Relaxed structures from a DFT study of N on C's site at the coherent twin boundary on (111) in C (Fd-3m)

They can include metastable forms and reference structures, such as a clean host or a free molecule. Learned potentials proposed many of the starting structures, and made any amorphous part.

A guest at one site (C431N, charge +1), relaxed in r2SCAN:
432
Lattice="7.5515 -4.3599 0 0 8.7197 0 0 0 37.0507" pbc="T T T"
C 3.777 -2.18 1.512
C 6.293 -2.18 1.511
C 0 0 1.51
C 2.518 -0.001 1.511
C 5.035 0 1.511
C 1.259 2.18 1.511
C 3.776 2.179 1.512
C 6.293 2.18 1.511
C 0 4.36 1.512
C 2.517 4.36 1.511
C 5.035 4.359 1.511
C 1.259 6.54 1.511
C 5.036 -2.908 2.026
C 1.259 -0.727 2.023
C 3.776 -0.727 2.025
C 6.293 -0.727 2.025
C 0 1.453 2.023
C 2.516 1.452 2.026
C 5.034 1.453 2.025
C 1.259 3.633 2.025
C 3.776 3.633 2.025
C 6.293 3.633 2.023
C 0 5.815 2.026
C 2.518 5.813 2.025
C 5.033 -2.906 3.569
C 1.261 -0.728 3.565
C 3.776 -0.727 3.566
C 6.293 -0.727 3.566
C 0 1.455 3.565
C 2.519 1.454 3.569
C 5.034 1.453 3.566
C 1.259 3.633 3.566
C 3.776 3.633 3.566
C 6.291 3.632 3.565
C 0 5.811 3.569
C 2.518 5.813 3.566
C 6.299 -3.637 4.079
C 2.519 -1.454 4.08
C 5.035 -1.453 4.081
C 1.253 0.723 4.079
C 3.776 0.726 4.081
C 6.293 0.727 4.081
C 0 2.908 4.08
C 2.517 2.907 4.081
C 5.033 2.906 4.08
C 1.259 5.086 4.081
C 3.776 5.086 4.081
C 0 7.273 4.079
C 6.28 -3.626 5.617
C 2.519 -1.454 5.62
C 5.034 -1.455 5.62
C 1.272 0.734 5.617
C 3.775 0.728 5.62
C 6.295 0.726 5.62
C 0 2.908 5.62
C 2.518 2.905 5.62
C 5.033 2.906 5.62
C 1.257 5.086 5.62
C 3.777 5.088 5.62
C 0 7.251 5.617
C 3.777 -2.181 6.139
C 6.299 -2.179 6.141
N 0 0 6.138
C 2.516 -0.006 6.141
C 5.035 0 6.139
C 1.253 2.181 6.141
C 3.775 2.179 6.139
C 6.29 2.184 6.141
C 0 4.36 6.139
C 2.517 4.36 6.139
C 5.037 4.354 6.141
C 1.263 6.544 6.141
C 3.776 -2.18 7.678
C 6.291 -2.18 7.679
C 0 0 7.694
C 2.519 0.001 7.679
C 5.035 0 7.678
C 1.261 2.18 7.679
C 3.776 2.18 7.678
C 6.294 2.178 7.679
C 0 4.359 7.678
C 2.517 4.36 7.678
C 5.033 4.361 7.679
C 1.259 6.538 7.679
C 5.034 -2.906 8.197
C 1.263 -0.729 8.19
C 3.777 -0.728 8.196
C 6.293 -0.726 8.196
C 0 1.457 8.19
C 2.518 1.453 8.197
C 5.034 1.453 8.196
C 1.259 3.634 8.196
C 3.775 3.632 8.196
C 6.289 3.631 8.19
C 0 5.812 8.197
C 2.519 5.813 8.196
C 5.034 -2.907 9.762
C 1.257 -0.726 9.762
C 3.776 -0.727 9.761
C 6.293 -0.727 9.761
C 0 1.451 9.762
C 2.518 1.453 9.762
C 5.035 1.453 9.761
C 1.259 3.633 9.761
C 3.776 3.633 9.761
C 6.295 3.634 9.762
C 0 5.812 9.762
C 2.517 5.813 9.761
C 3.776 -2.18 10.279
C 6.293 -2.18 10.278
C 0 0 10.279
C 2.518 0 10.278
C 5.035 0 10.279
C 1.259 2.179 10.278
C 3.776 2.18 10.279
C 6.294 2.179 10.278
C 0 4.359 10.279
C 2.517 4.36 10.279
C 5.034 4.36 10.278
C 1.258 6.539 10.278
C 3.776 -2.18 11.819
C 6.294 -2.181 11.819
C 0 0 11.82
C 2.517 -0.001 11.819
C 5.035 0 11.819
C 1.258 2.179 11.819
C 3.776 2.18 11.819
C 6.293 2.18 11.819
C 0 4.36 11.819
C 2.517 4.36 11.819
C 5.035 4.359 11.819
C 1.259 6.54 11.819
C 6.293 -3.634 12.333
C 2.517 -1.454 12.332
C 5.035 -1.454 12.332
C 1.259 0.726 12.333
C 3.776 0.726 12.332
C 6.293 0.726 12.332
C 0 2.906 12.332
C 2.517 2.906 12.332
C 5.035 2.906 12.332
C 1.259 5.086 12.332
C 3.776 5.086 12.332
C 0 7.266 12.333
C 6.293 -3.634 13.874
C 2.517 -1.454 13.874
C 5.035 -1.454 13.874
C 1.259 0.726 13.874
C 3.776 0.726 13.874
C 6.293 0.726 13.874
C 0 2.906 13.874
C 2.517 2.906 13.874
C 5.035 2.906 13.874
C 1.259 5.086 13.874
C 3.776 5.086 13.874
C 0 7.266 13.874
C 5.035 -2.907 14.387
C 1.259 -0.727 14.387
C 3.776 -0.727 14.387
C 6.293 -0.727 14.387
C 0 1.453 14.387
C 2.517 1.453 14.387
C 5.035 1.453 14.387
C 1.259 3.633 14.387
C 3.776 3.633 14.387
C 6.293 3.633 14.387
C 0 5.813 14.387
C 2.517 5.813 14.387
C 5.035 -2.907 15.929
C 1.259 -0.727 15.929
C 3.776 -0.727 15.929
C 6.293 -0.727 15.929
C 0 1.453 15.929
C 2.517 1.453 15.929
C 5.035 1.453 15.929
C 1.259 3.633 15.929
C 3.776 3.633 15.929
C 6.293 3.633 15.929
C 0 5.813 15.929
C 2.517 5.813 15.929
C 3.776 -2.18 16.442
C 6.293 -2.18 16.442
C 0 0 16.442
C 2.517 0 16.442
C 5.035 0 16.442
C 1.259 2.18 16.442
C 3.776 2.18 16.442
C 6.293 2.18 16.442
C 0 4.36 16.442
C 2.517 4.36 16.442
C 5.035 4.359 16.442
C 1.259 6.539 16.442
C 3.776 -2.18 17.984
C 6.293 -2.18 17.984
C 0 0 17.984
C 2.517 0 17.984
C 5.035 0 17.984
C 1.259 2.18 17.984
C 3.776 2.18 17.984
C 6.293 2.18 17.984
C 0 4.36 17.984
C 2.517 4.36 17.984
C 5.035 4.36 17.984
C 1.259 6.539 17.984
C 6.293 -3.634 18.497
C 2.517 -1.454 18.497
C 5.035 -1.454 18.497
C 1.259 0.726 18.497
C 3.776 0.726 18.497
C 6.293 0.726 18.497
C 0 2.906 18.497
C 2.517 2.906 18.497
C 5.035 2.906 18.497
C 1.259 5.086 18.497
C 3.776 5.086 18.497
C 0 7.266 18.497
C 6.293 -3.634 20.039
C 2.517 -1.454 20.039
C 5.035 -1.454 20.039
C 1.259 0.726 20.039
C 3.776 0.726 20.039
C 6.293 0.726 20.039
C 0 2.906 20.039
C 2.517 2.906 20.039
C 5.035 2.906 20.039
C 1.259 5.086 20.039
C 3.776 5.086 20.039
C 0 7.266 20.039
C 5.035 -2.907 20.552
C 1.259 -0.727 20.552
C 3.776 -0.727 20.552
C 6.293 -0.727 20.552
C 0 1.453 20.552
C 2.517 1.453 20.552
C 5.035 1.453 20.552
C 1.259 3.633 20.552
C 3.776 3.633 20.552
C 6.293 3.633 20.552
C 0 5.813 20.552
C 2.517 5.813 20.552
C 5.035 -2.907 22.094
C 1.259 -0.727 22.094
C 3.776 -0.727 22.094
C 6.293 -0.727 22.094
C 0 1.453 22.094
C 2.517 1.453 22.094
C 5.035 1.453 22.094
C 1.259 3.633 22.094
C 3.776 3.633 22.094
C 6.293 3.633 22.094
C 0 5.813 22.094
C 2.517 5.813 22.094
C 3.776 -2.18 22.607
C 6.293 -2.18 22.607
C 0 0 22.607
C 2.517 0 22.607
C 5.035 0 22.607
C 1.259 2.18 22.607
C 3.776 2.18 22.607
C 6.293 2.18 22.607
C 0 4.36 22.607
C 2.517 4.36 22.607
C 5.035 4.36 22.607
C 1.259 6.539 22.607
C 3.776 -2.18 24.148
C 6.293 -2.18 24.148
C 0 0 24.148
C 2.517 0 24.148
C 5.035 0 24.148
C 1.259 2.18 24.148
C 3.776 2.18 24.148
C 6.293 2.18 24.148
C 0 4.36 24.148
C 2.517 4.36 24.148
C 5.035 4.36 24.148
C 1.259 6.539 24.148
C 6.293 -3.634 24.662
C 2.517 -1.454 24.662
C 5.035 -1.454 24.662
C 1.259 0.726 24.662
C 3.776 0.726 24.662
C 6.293 0.726 24.662
C 0 2.906 24.662
C 2.517 2.906 24.662
C 5.035 2.906 24.662
C 1.259 5.086 24.662
C 3.776 5.086 24.662
C 0 7.266 24.662
C 6.293 -3.634 26.202
C 2.517 -1.454 26.202
C 5.035 -1.454 26.202
C 1.259 0.726 26.202
C 3.776 0.726 26.202
C 6.293 0.726 26.202
C 0 2.906 26.202
C 2.517 2.906 26.202
C 5.035 2.906 26.202
C 1.259 5.086 26.202
C 3.776 5.086 26.202
C 0 7.266 26.202
C 5.035 -2.907 26.719
C 1.259 -0.727 26.719
C 3.776 -0.727 26.719
C 6.293 -0.727 26.719
C 0 1.453 26.719
C 2.517 1.453 26.719
C 5.035 1.453 26.719
C 1.259 3.633 26.719
C 3.776 3.633 26.719
C 6.293 3.633 26.719
C 0 5.813 26.719
C 2.517 5.813 26.719
C 5.035 -2.907 28.285
C 1.259 -0.727 28.285
C 3.776 -0.727 28.285
C 6.293 -0.727 28.285
C 0 1.453 28.285
C 2.517 1.453 28.285
C 5.035 1.453 28.285
C 1.259 3.633 28.285
C 3.776 3.633 28.285
C 6.293 3.633 28.285
C 0 5.813 28.285
C 2.517 5.813 28.285
C 6.293 -3.634 28.802
C 2.517 -1.454 28.802
C 5.035 -1.454 28.802
C 1.259 0.726 28.802
C 3.776 0.726 28.802
C 6.293 0.726 28.802
C 0 2.906 28.802
C 2.517 2.906 28.802
C 5.035 2.906 28.802
C 1.259 5.086 28.802
C 3.776 5.086 28.802
C 0 7.266 28.802
C 6.293 -3.634 30.342
C 2.517 -1.454 30.342
C 5.035 -1.454 30.342
C 1.259 0.726 30.342
C 3.776 0.726 30.342
C 6.293 0.726 30.342
C 0 2.906 30.342
C 2.517 2.906 30.342
C 5.035 2.906 30.342
C 1.259 5.086 30.342
C 3.776 5.086 30.342
C 0 7.266 30.342
C 3.776 -2.18 30.855
C 6.293 -2.18 30.855
C 0 0 30.855
C 2.517 0 30.855
C 5.035 0 30.855
C 1.259 2.18 30.855
C 3.776 2.18 30.855
C 6.293 2.18 30.855
C 0 4.36 30.855
C 2.517 4.36 30.855
C 5.035 4.36 30.855
C 1.259 6.539 30.855
C 3.776 -2.18 32.397
C 6.293 -2.18 32.397
C 0 0 32.397
C 2.517 0 32.397
C 5.035 0 32.397
C 1.259 2.18 32.397
C 3.776 2.18 32.397
C 6.293 2.18 32.397
C 0 4.36 32.397
C 2.517 4.36 32.397
C 5.035 4.36 32.397
C 1.259 6.539 32.397
C 5.035 -2.907 32.91
C 1.259 -0.727 32.91
C 3.776 -0.727 32.91
C 6.293 -0.727 32.91
C 0 1.453 32.91
C 2.517 1.453 32.91
C 5.035 1.453 32.91
C 1.259 3.633 32.91
C 3.776 3.633 32.91
C 6.293 3.633 32.91
C 0 5.813 32.91
C 2.517 5.813 32.91
C 5.035 -2.907 34.452
C 1.259 -0.727 34.452
C 3.776 -0.727 34.452
C 6.293 -0.727 34.452
C 0 1.453 34.452
C 2.517 1.453 34.452
C 5.035 1.453 34.452
C 1.259 3.633 34.452
C 3.776 3.633 34.452
C 6.293 3.633 34.452
C 0 5.813 34.452
C 2.518 5.813 34.452
C 6.293 -3.633 34.965
C 2.518 -1.454 34.965
C 5.035 -1.454 34.965
C 1.259 0.726 34.965
C 3.776 0.726 34.965
C 6.293 0.726 34.965
C 0 2.906 34.965
C 2.517 2.906 34.965
C 5.034 2.906 34.965
C 1.259 5.086 34.965
C 3.776 5.086 34.965
C 0 7.266 34.965
C 6.293 -3.633 36.506
C 2.518 -1.454 36.507
C 5.035 -1.454 36.507
C 1.259 0.726 36.506
C 3.776 0.726 36.507
C 6.293 0.726 36.507
C 0 2.907 36.507
C 2.517 2.906 36.507
C 5.034 2.906 36.507
C 1.259 5.086 36.507
C 3.776 5.086 36.507
C 0 7.266 36.506
C 3.777 -2.181 37.02
C 6.293 -2.18 37.02
C 0 0 37.019
C 2.517 0 37.02
C 5.035 0 37.02
C 1.259 2.18 37.02
C 3.775 2.179 37.02
C 6.293 2.18 37.02
C 0 4.36 37.02
C 2.517 4.36 37.02
C 5.035 4.36 37.02
C 1.259 6.54 37.02

A guest at one site (C431N, charge +1), relaxed in r2SCAN:
432
Lattice="7.5515 -4.3599 0 0 8.7197 0 0 0 37.0507" pbc="T T T"
C 3.776 -2.181 1.511
C 6.293 -2.181 1.513
C 2.518 -0.001 1.511
C 5.035 -0.001 1.511
C 1.259 2.18 1.511
C 3.776 2.179 1.513
C 6.293 2.179 1.511
C 0 4.359 1.511
C 2.517 4.359 1.511
C 5.034 4.359 1.511
C 1.259 6.539 1.513
C 0 8.719 1.511
C 1.259 -0.724 2.024
C 3.776 -0.728 2.024
C 6.293 -0.727 2.025
C 0.003 1.451 2.024
C 2.515 1.451 2.024
C 5.034 1.452 2.025
C 1.259 3.633 2.024
C 3.775 3.633 2.025
C 6.293 3.632 2.024
C 0 5.813 2.025
C 2.518 5.813 2.025
C 5.035 5.812 2.025
C 5.034 -2.907 3.566
C 7.548 -2.905 3.572
C 3.777 -0.728 3.565
C 6.292 -0.727 3.566
C 2.521 1.455 3.572
C 5.035 1.453 3.566
C 1.259 3.634 3.565
C 3.777 3.633 3.566
C 6.292 3.632 3.565
C 0 5.812 3.566
C 2.517 5.812 3.566
C 1.259 7.989 3.572
C 2.519 -1.454 4.08
C 5.035 -1.454 4.081
C 1.259 0.726 4.064
C 3.777 0.725 4.08
C 6.293 0.726 4.081
C 0.001 2.908 4.08
C 2.517 2.908 4.08
C 5.034 2.906 4.081
C 7.55 2.906 4.08
C 1.259 5.086 4.081
C 3.776 5.086 4.081
C 6.292 5.085 4.08
C 6.295 -3.628 5.619
C 5.034 -1.453 5.621
C 7.548 -1.458 5.619
N 1.259 0.726 5.623
C 3.774 0.731 5.618
C 6.293 0.726 5.62
C 2.521 2.902 5.619
C 5.035 2.906 5.621
C 1.259 5.085 5.621
C 3.776 5.086 5.62
C 0.006 7.265 5.618
C 2.512 7.265 5.618
C 3.777 -2.179 6.14
C 6.292 -2.18 6.14
C 2.53 -0.008 6.144
C 5.034 -0.002 6.14
C 1.259 2.194 6.144
C 3.777 2.18 6.14
C 6.292 2.181 6.14
C 0.002 4.359 6.14
C 2.515 4.359 6.14
C 5.035 4.358 6.14
C 7.539 4.352 6.144
C 1.259 6.538 6.14
C 6.292 -2.18 7.679
C 0.006 0.003 7.68
C 2.512 0.003 7.68
C 5.035 0 7.678
C 1.259 2.173 7.68
C 3.777 2.18 7.679
C 6.294 2.179 7.678
C 0 4.359 7.678
C 2.518 4.359 7.678
C 5.034 4.36 7.678
C 1.259 6.538 7.679
C 3.775 6.539 7.678
C 5.034 -2.907 8.196
C 7.55 -2.906 8.197
C 3.777 -0.728 8.193
C 6.293 -0.727 8.196
C 2.519 1.454 8.197
C 5.035 1.453 8.196
C 1.259 3.634 8.193
C 3.776 3.633 8.196
C 6.292 3.632 8.193
C 0 5.812 8.196
C 2.517 5.812 8.196
C 1.259 7.99 8.197
C 5.034 -2.907 9.762
C 1.259 -0.727 9.763
C 3.775 -0.726 9.761
C 6.293 -0.727 9.761
C 0 1.453 9.763
C 2.517 1.453 9.763
C 5.035 1.453 9.761
C 1.259 3.631 9.761
C 3.776 3.633 9.761
C 6.294 3.634 9.761
C 0 5.812 9.762
C 2.517 5.812 9.762
C 3.776 -2.18 10.278
C 6.293 -2.18 10.279
C 0 0 10.279
C 2.517 0 10.279
C 5.034 0 10.278
C 1.259 2.179 10.279
C 3.777 2.18 10.279
C 6.294 2.18 10.278
C 0 4.359 10.278
C 2.518 4.359 10.278
C 5.035 4.36 10.278
C 1.259 6.539 10.279
C 3.776 -2.18 11.819
C 6.293 -2.18 11.819
C 0 0 11.819
C 2.517 0 11.819
C 5.034 0 11.819
C 1.259 2.18 11.819
C 3.776 2.18 11.819
C 6.293 2.18 11.819
C 0 4.359 11.819
C 2.517 4.359 11.819
C 5.035 4.359 11.819
C 1.259 6.539 11.819
C 6.293 -3.634 12.333
C 2.517 -1.454 12.333
C 5.035 -1.454 12.332
C 1.259 0.726 12.333
C 3.776 0.726 12.333
C 6.293 0.726 12.332
C 0 2.906 12.333
C 2.517 2.906 12.333
C 5.035 2.906 12.332
C 1.259 5.086 12.332
C 3.776 5.086 12.332
C 0 7.266 12.333
C 6.293 -3.634 13.874
C 2.517 -1.454 13.874
C 5.035 -1.454 13.874
C 1.259 0.726 13.874
C 3.776 0.726 13.874
C 6.293 0.726 13.874
C 0 2.906 13.874
C 2.517 2.906 13.874
C 5.035 2.906 13.874
C 1.259 5.086 13.874
C 3.776 5.086 13.874
C 0 7.266 13.874
C 5.035 -2.907 14.387
C 1.259 -0.727 14.387
C 3.776 -0.727 14.387
C 6.293 -0.727 14.387
C 0 1.453 14.387
C 2.517 1.453 14.387
C 5.035 1.453 14.387
C 1.259 3.633 14.387
C 3.776 3.633 14.387
C 6.293 3.633 14.387
C 0 5.813 14.387
C 2.517 5.813 14.387
C 5.035 -2.907 15.929
C 1.259 -0.727 15.929
C 3.776 -0.727 15.929
C 6.293 -0.727 15.929
C 0 1.453 15.929
C 2.518 1.453 15.929
C 5.035 1.453 15.929
C 1.259 3.633 15.929
C 3.776 3.633 15.929
C 6.293 3.633 15.929
C 0 5.813 15.929
C 2.518 5.813 15.929
C 3.776 -2.18 16.442
C 6.293 -2.18 16.442
C 0 0 16.442
C 2.518 0 16.442
C 5.035 0 16.442
C 1.259 2.18 16.442
C 3.776 2.18 16.442
C 6.293 2.18 16.442
C 0 4.359 16.442
C 2.518 4.359 16.442
C 5.035 4.359 16.442
C 1.259 6.539 16.442
C 3.776 -2.18 17.984
C 6.293 -2.18 17.984
C 0 0 17.984
C 2.518 0 17.984
C 5.035 0 17.984
C 1.259 2.18 17.984
C 3.776 2.18 17.984
C 6.293 2.18 17.984
C 0 4.359 17.984
C 2.518 4.359 17.984
C 5.035 4.359 17.984
C 1.259 6.539 17.984
C 6.293 -3.634 18.497
C 2.518 -1.454 18.497
C 5.035 -1.454 18.497
C 1.259 0.726 18.497
C 3.776 0.726 18.497
C 6.293 0.726 18.497
C 0 2.906 18.497
C 2.518 2.906 18.497
C 5.035 2.906 18.497
C 1.259 5.086 18.497
C 3.776 5.086 18.497
C 0 7.266 18.497
C 6.293 -3.634 20.039
C 2.517 -1.454 20.039
C 5.035 -1.454 20.039
C 1.259 0.726 20.039
C 3.776 0.726 20.039
C 6.293 0.726 20.039
C 0 2.906 20.039
C 2.518 2.906 20.039
C 5.035 2.906 20.039
C 1.259 5.086 20.039
C 3.776 5.086 20.039
C 0 7.266 20.039
C 5.035 -2.907 20.552
C 1.259 -0.727 20.552
C 3.776 -0.727 20.552
C 6.293 -0.727 20.552
C 0 1.453 20.552
C 2.517 1.453 20.552
C 5.035 1.453 20.552
C 1.259 3.633 20.552
C 3.776 3.633 20.552
C 6.293 3.633 20.552
C 0 5.813 20.552
C 2.517 5.813 20.552
C 5.035 -2.907 22.094
C 1.259 -0.727 22.094
C 3.776 -0.727 22.094
C 6.293 -0.727 22.094
C 0 1.453 22.094
C 2.517 1.453 22.094
C 5.035 1.453 22.094
C 1.259 3.633 22.094
C 3.776 3.633 22.094
C 6.293 3.633 22.094
C 0 5.813 22.094
C 2.517 5.813 22.094
C 3.776 -2.18 22.607
C 6.293 -2.18 22.607
C 0 0 22.607
C 2.517 0 22.607
C 5.035 0 22.607
C 1.259 2.179 22.607
C 3.776 2.179 22.607
C 6.293 2.179 22.607
C 0 4.359 22.607
C 2.517 4.359 22.607
C 5.035 4.359 22.607
C 1.259 6.539 22.607
C 3.776 -2.18 24.148
C 6.293 -2.18 24.148
C 0 -0.001 24.148
C 2.517 -0.001 24.148
C 5.035 -0.001 24.148
C 1.259 2.179 24.148
C 3.776 2.179 24.148
C 6.293 2.179 24.148
C 0 4.359 24.148
C 2.517 4.359 24.148
C 5.035 4.359 24.148
C 1.259 6.539 24.148
C 6.293 -3.634 24.662
C 2.517 -1.454 24.662
C 5.035 -1.454 24.662
C 1.259 0.726 24.662
C 3.776 0.726 24.662
C 6.293 0.726 24.662
C 0 2.906 24.662
C 2.517 2.906 24.662
C 5.035 2.906 24.662
C 1.259 5.086 24.662
C 3.776 5.086 24.662
C 0 7.266 24.662
C 6.293 -3.634 26.202
C 2.517 -1.454 26.202
C 5.035 -1.454 26.202
C 1.259 0.726 26.202
C 3.776 0.726 26.202
C 6.293 0.726 26.202
C 0 2.906 26.202
C 2.517 2.906 26.202
C 5.035 2.906 26.202
C 1.259 5.086 26.202
C 3.776 5.086 26.202
C 0 7.266 26.202
C 5.035 -2.907 26.719
C 1.259 -0.727 26.719
C 3.776 -0.727 26.719
C 6.293 -0.727 26.719
C 0 1.453 26.719
C 2.517 1.453 26.719
C 5.035 1.453 26.719
C 1.259 3.633 26.719
C 3.776 3.633 26.719
C 6.293 3.633 26.719
C 0 5.813 26.719
C 2.517 5.813 26.719
C 5.035 -2.907 28.285
C 1.259 -0.727 28.285
C 3.776 -0.727 28.285
C 6.293 -0.727 28.285
C 0 1.453 28.285
C 2.517 1.453 28.285
C 5.035 1.453 28.285
C 1.259 3.633 28.285
C 3.776 3.633 28.285
C 6.293 3.633 28.285
C 0 5.813 28.285
C 2.517 5.813 28.285
C 6.293 -3.634 28.802
C 2.517 -1.454 28.802
C 5.035 -1.454 28.802
C 1.259 0.726 28.802
C 3.776 0.726 28.802
C 6.293 0.726 28.802
C 0 2.906 28.802
C 2.517 2.906 28.802
C 5.035 2.906 28.802
C 1.259 5.086 28.802
C 3.776 5.086 28.802
C 0 7.266 28.802
C 6.293 -3.634 30.342
C 2.517 -1.454 30.342
C 5.035 -1.454 30.342
C 1.259 0.726 30.342
C 3.776 0.726 30.342
C 6.293 0.726 30.342
C 0 2.906 30.342
C 2.517 2.906 30.342
C 5.035 2.906 30.342
C 1.259 5.086 30.342
C 3.776 5.086 30.342
C 0 7.266 30.342
C 3.776 -2.181 30.855
C 6.293 -2.181 30.855
C 0 -0.001 30.855
C 2.517 -0.001 30.855
C 5.035 -0.001 30.855
C 1.259 2.179 30.855
C 3.776 2.179 30.855
C 6.293 2.179 30.855
C 0 4.359 30.855
C 2.517 4.359 30.855
C 5.035 4.359 30.855
C 1.259 6.539 30.855
C 3.776 -2.181 32.397
C 6.293 -2.181 32.397
C 0 -0.001 32.397
C 2.517 -0.001 32.397
C 5.034 -0.001 32.397
C 1.259 2.179 32.397
C 3.776 2.179 32.397
C 6.293 2.179 32.397
C 0 4.359 32.397
C 2.517 4.359 32.397
C 5.034 4.359 32.397
C 1.259 6.539 32.397
C 5.035 -2.907 32.91
C 1.259 -0.727 32.91
C 3.776 -0.727 32.91
C 6.293 -0.727 32.91
C 0 1.453 32.91
C 2.517 1.453 32.91
C 5.034 1.453 32.91
C 1.259 3.633 32.91
C 3.776 3.633 32.91
C 6.293 3.632 32.91
C 0 5.812 32.91
C 2.517 5.812 32.91
C 5.034 -2.907 34.452
C 1.259 -0.727 34.452
C 3.776 -0.727 34.452
C 6.293 -0.727 34.452
C 0 1.453 34.452
C 2.517 1.453 34.452
C 5.034 1.453 34.452
C 1.259 3.633 34.452
C 3.776 3.633 34.452
C 6.293 3.632 34.452
C 0 5.812 34.452
C 2.517 5.812 34.452
C 6.293 -3.634 34.965
C 2.517 -1.454 34.965
C 5.035 -1.454 34.965
C 1.259 0.726 34.965
C 3.776 0.726 34.965
C 6.293 0.726 34.965
C 0 2.906 34.965
C 2.517 2.906 34.965
C 5.034 2.906 34.965
C 1.259 5.086 34.965
C 3.776 5.086 34.965
C 0 7.266 34.965
C 6.293 -3.634 36.507
C 2.517 -1.454 36.507
C 5.035 -1.454 36.507
C 1.259 0.726 36.506
C 3.776 0.726 36.507
C 6.293 0.726 36.507
C 0 2.906 36.507
C 2.517 2.906 36.507
C 5.034 2.906 36.507
C 1.259 5.086 36.507
C 3.776 5.086 36.507
C 0 7.266 36.507
C 3.776 -2.181 37.02
C 6.294 -2.181 37.021
C 0 -0.001 37.019
C 2.517 -0.001 37.019
C 5.035 -0.001 37.02
C 1.259 2.179 37.019
C 3.775 2.179 37.021
C 6.293 2.179 37.02
C 0 4.359 37.02
C 2.517 4.359 37.02
C 5.034 4.359 37.02
C 1.259 6.54 37.021
